Relaxed structures: P-3m1 ZrTe2(0001) on Fm-3m Cu(100)

7 cells of ZrTe2(0001) on 15 of Cu(100), with [1-540] along [03-5]; the film is strained by +1.5% and −2.4% in the plane and +0.4% along its normal. The learned potential PET-MAD placed the film on the substrate, for up to three pairs of terminations. DFT then relaxed up to 6 Å on each side of the interface, with the rest of the substrate held and the rest of the film rigid, and the same atoms of each slab alone.

The interface (105 Cu, 28 Te and 14 Zr atoms), relaxed in r2SCAN+rVV10:
147
Lattice="2.5239 10.0957 0 -10.0957 -2.5239 0 0 0 38.4" pbc="T T F"
Cu -7.572 -0.001 7.577
Cu -5.048 -0.001 7.577
Cu -2.524 -0.001 7.577
Cu -7.572 2.523 7.577
Cu -5.048 2.523 7.577
Cu -2.524 2.523 7.577
Cu 0 2.523 7.577
Cu -7.572 5.047 7.577
Cu -5.048 5.047 7.577
Cu -2.524 5.047 7.577
Cu 0 5.047 7.577
Cu -5.048 7.57 7.577
Cu -2.524 7.57 7.577
Cu 0 7.571 7.577
Cu 2.524 10.094 7.577
Cu -8.834 -1.263 9.295
Cu -6.311 -1.263 9.295
Cu -8.834 1.261 9.295
Cu -6.31 1.261 9.295
Cu -3.787 1.261 9.295
Cu -1.263 1.261 9.295
Cu -6.311 3.784 9.295
Cu -3.787 3.784 9.295
Cu -1.263 3.784 9.295
Cu -6.311 6.308 9.295
Cu -3.787 6.308 9.295
Cu -1.263 6.308 9.295
Cu 1.261 6.308 9.295
Cu -1.263 8.832 9.295
Cu 1.261 8.832 9.295
Cu -7.571 0.001 11.073
Cu -5.047 0.001 11.073
Cu -2.523 0.001 11.073
Cu 0.001 0.001 11.073
Cu -7.571 2.525 11.073
Cu -5.047 2.525 11.073
Cu -2.523 2.525 11.073
Cu 0.001 2.525 11.073
Cu -7.571 5.049 11.073
Cu -5.047 5.049 11.073
Cu -2.523 5.049 11.073
Cu 0.001 5.049 11.073
Cu -5.047 7.573 11.073
Cu -2.523 7.573 11.073
Cu 0.001 7.573 11.073
Cu -8.834 -1.262 12.827
Cu -6.31 -1.262 12.827
Cu -8.834 1.262 12.827
Cu -6.31 1.262 12.827
Cu -3.786 1.262 12.827
Cu -1.262 1.262 12.827
Cu -6.31 3.786 12.827
Cu -3.786 3.786 12.827
Cu -1.262 3.786 12.827
Cu -6.31 6.31 12.827
Cu -3.786 6.31 12.827
Cu -1.262 6.31 12.827
Cu 1.262 6.31 12.827
Cu -1.262 8.834 12.827
Cu 1.262 8.834 12.827
Cu -7.571 -0.003 14.609
Cu -5.045 0.003 14.625
Cu -2.521 -0.003 14.626
Cu -0.005 0.004 14.614
Cu -7.584 2.522 14.614
Cu -5.043 2.518 14.618
Cu -2.52 2.528 14.63
Cu -0.011 2.526 14.618
Cu -7.572 5.047 14.611
Cu -5.05 5.039 14.622
Cu -2.519 5.051 14.626
Cu 0.002 5.051 14.624
Cu -5.047 7.569 14.612
Cu -2.516 7.563 14.625
Cu 0.001 7.583 14.625
Cu -8.841 -1.261 16.394
Cu -6.306 -1.274 16.404
Cu -8.838 1.247 16.415
Cu -6.331 1.265 16.411
Cu -3.776 1.259 16.422
Cu -1.259 1.263 16.44
Cu -6.323 3.762 16.404
Cu -3.785 3.789 16.424
Cu -1.256 3.8 16.436
Cu -6.311 6.31 16.409
Cu -3.798 6.302 16.419
Cu -1.245 6.315 16.431
Cu 1.265 6.329 16.426
Cu -1.262 8.839 16.436
Cu 1.283 8.839 16.424
Cu -7.568 -0.02 18.159
Cu -5.055 0.002 18.158
Cu -2.52 0.013 18.204
Cu -7.601 2.508 18.201
Cu -5.064 2.51 18.164
Cu -2.527 2.542 18.165
Cu 0.001 2.52 18.214
Cu -7.545 5.04 18.182
Cu -5.05 5.026 18.158
Cu -2.529 5.069 18.209
Cu 0.003 5.055 18.169
Cu -7.562 7.572 18.199
Cu -5.051 7.566 18.167
Cu -2.526 7.575 18.166
Cu 0.016 7.59 18.209
Te -8.788 -1.534 20.465
Te 0.568 8.912 20.55
Te -5.514 0.615 20.609
Te -5.901 4.583 20.575
Te 0.934 4.944 20.593
Te -2.638 6.721 20.604
Te -2.311 2.774 20.668
Zr -6.51 -1.465 22.397
Zr -6.859 2.51 22.393
Zr -0.001 2.867 22.406
Zr -3.614 4.693 22.44
Zr -7.236 6.496 22.372
Zr -0.362 6.862 22.424
Zr -3.248 0.698 22.455
Te -7.808 0.436 24.144
Te -8.157 4.422 24.138
Te -0.944 0.795 24.162
Te -4.587 2.607 24.169
Te -1.311 4.766 24.159
Te -4.96 6.585 24.151
Te -1.714 8.723 24.172
Te -8.762 -1.624 27.335
Te -5.517 0.539 27.335
Te -2.272 2.702 27.335
Te -5.877 4.505 27.335
Te 0.973 4.866 27.335
Te -2.632 6.669 27.335
Te 0.613 8.832 27.335
Zr -6.478 -1.54 29.105
Zr -3.233 0.623 29.105
Zr -6.839 2.426 29.105
Zr 0.012 2.787 29.105
Zr -3.594 4.589 29.105
Zr -7.2 6.392 29.105
Zr -0.349 6.753 29.105
Te -7.795 0.368 30.884
Te -0.944 0.729 30.884
Te -4.55 2.532 30.884
Te -8.156 4.335 30.884
Te -1.305 4.695 30.884
Te -4.911 6.498 30.884
Te -1.666 8.661 30.884

The strained slab of P-3m1 ZrTe2(0001) alone (28 Te and 14 Zr atoms), relaxed in r2SCAN+rVV10:
42
Lattice="2.5239 10.0957 0 -10.0957 -2.5239 0 0 0 24" pbc="T T F"
Te -8.786 -1.561 6.822
Te -5.539 0.602 6.823
Te -2.295 2.765 6.823
Te -5.9 4.568 6.823
Te 0.95 4.929 6.823
Te -2.655 6.731 6.823
Te 0.59 8.895 6.822
Zr -6.494 -1.472 8.598
Zr -3.248 0.693 8.599
Zr -6.854 2.494 8.598
Zr -0.003 2.855 8.599
Zr -3.609 4.658 8.599
Zr -7.215 6.46 8.599
Zr -0.364 6.823 8.599
Te -7.814 0.438 10.371
Te -0.963 0.799 10.372
Te -4.569 2.601 10.371
Te -8.174 4.404 10.372
Te -1.323 4.765 10.371
Te -4.929 6.567 10.371
Te -1.685 8.731 10.371
Te -8.763 -1.633 13.629
Te -5.518 0.531 13.629
Te -2.273 2.694 13.629
Te -5.878 4.497 13.629
Te 0.972 4.858 13.629
Te -2.633 6.66 13.629
Te 0.612 8.824 13.629
Zr -6.48 -1.549 15.4
Zr -3.235 0.615 15.4
Zr -6.84 2.418 15.4
Zr 0.011 2.778 15.4
Zr -3.595 4.581 15.4
Zr -7.201 6.384 15.4
Zr -0.35 6.744 15.4
Te -7.796 0.36 17.178
Te -0.945 0.721 17.178
Te -4.551 2.523 17.178
Te -8.157 4.326 17.178
Te -1.306 4.687 17.178
Te -4.912 6.49 17.178
Te -1.667 8.653 17.178
